Relaxed crystal structures

K5InSn3 (P21/m), relaxed in r2SCAN:
{"group": "P2_1/m", "cell": {"a": 8.889, "b": 8.558, "c": 9.784, "beta": 85.5}, "sites": [["In", "2e", 0.4346, 0.25, 0.2956], ["Sn", "2e", 0.0785, 0.25, 0.3711], ["Sn", "4f", 0.2162, 0.0758, 0.1329], ["K", "2e", 0.4992, 0.25, 0.8916], ["K", "2e", 0.8284, 0.25, 1.1103], ["K", "4f", 0.2757, 0.5437, 0.5132], ["K", "2e", 0.0395, 0.25, 0.7787]]}

Cs5InSn3 (P21/m), relaxed in r2SCAN:
{"group": "P2_1/m", "cell": {"a": 9.59, "b": 9.337, "c": 10.347, "beta": 85.41}, "sites": [["In", "2e", 0.4155, 0.25, 0.2929], ["Sn", "2e", 0.09, 0.25, 0.3662], ["Sn", "4f", 0.2106, 0.0891, 0.1392], ["Cs", "2e", 0.5002, 0.25, 0.8941], ["Cs", "2e", 0.8239, 0.25, 0.1117], ["Cs", "4f", 0.2728, 0.5459, 0.517], ["Cs", "2e", 0.0416, 0.25, 0.7808]]}

Cs3InSn5 (I4mm), relaxed in r2SCAN:
{"group": "I4mm", "cell": {"a": 8.505, "c": 12.263}, "sites": [["In", "2a", 0, 0, 0.188], ["Sn", "2a", 0, 0, 0.8258], ["Sn", "8c", 0.175, 0.175, 0.0006], ["Cs", "2a", 0, 0, 0.5057], ["Cs", "4b", 0, 0.5, 0.2595]]}

Cs3InSn4 (Pmn21), relaxed in r2SCAN:
{"group": "Pmn2_1", "cell": {"a": 13.037, "b": 7.747, "c": 7.785}, "sites": [["Cs", "2a", 0, 0.191, 0], ["Cs", "4b", 0.2476, 0.2787, 0.4858], ["In", "2a", 0, 0.6121, 0.6715], ["Sn", "2a", 0, 0.0028, 0.5054], ["Sn", "2a", 0, 0.6939, 0.2599], ["Sn", "4b", 0.1715, 0.7667, 0.4904]]}

Cs3InSn4 (Cmcm), relaxed in r2SCAN:
{"group": "Cmcm", "cell": {"a": 10.987, "b": 11.005, "c": 13.015}, "sites": [["In", "4c", 0, 0.0894, 0.25], ["Sn", "8g", 0.1398, 0.3524, 0.25], ["Sn", "8f", 0, 0.2586, 0.0782], ["Cs", "4c", 0, 0.7118, 0.25], ["Cs", "8e", 0.2321, 0, 0]]}

Rb3InSn4 (Cmcm), relaxed in r2SCAN:
{"group": "Cmcm", "cell": {"a": 10.648, "b": 10.574, "c": 12.516}, "sites": [["In", "4c", 0, 0.0825, 0.25], ["Sn", "8g", 0.1444, 0.3562, 0.25], ["Sn", "8f", 0, 0.2587, 0.0713], ["Rb", "4c", 0, 0.7107, 0.25], ["Rb", "8e", 0.2312, 0, 0]]}

Cs3InSn4 (Cmc21), relaxed in r2SCAN:
{"group": "Cmc2_1", "cell": {"a": 12.574, "b": 10.658, "c": 11.615}, "sites": [["Cs", "4a", 0, 0.1777, 0], ["Cs", "8b", 0.218, 0.4971, 0.246], ["In", "4a", 0, 0.1665, 0.3572], ["Sn", "4a", 0, 0.1805, 0.644], ["Sn", "4a", 0, 0.4225, 0.5052], ["Sn", "8b", 0.1776, 0.243, 0.4945]]}

Cs3InSn4 (Cmcm), relaxed in r2SCAN:
{"group": "Cmcm", "cell": {"a": 12.588, "b": 11.038, "c": 11.392}, "sites": [["In", "4c", 0, 0.4256, 0.25], ["Sn", "8f", 0, 0.1665, 0.1141], ["Sn", "8g", 0.1776, 0.2562, 0.25], ["Cs", "4c", 0, 0.8131, 0.25], ["Cs", "8e", 0.2716, 0, 0]]}
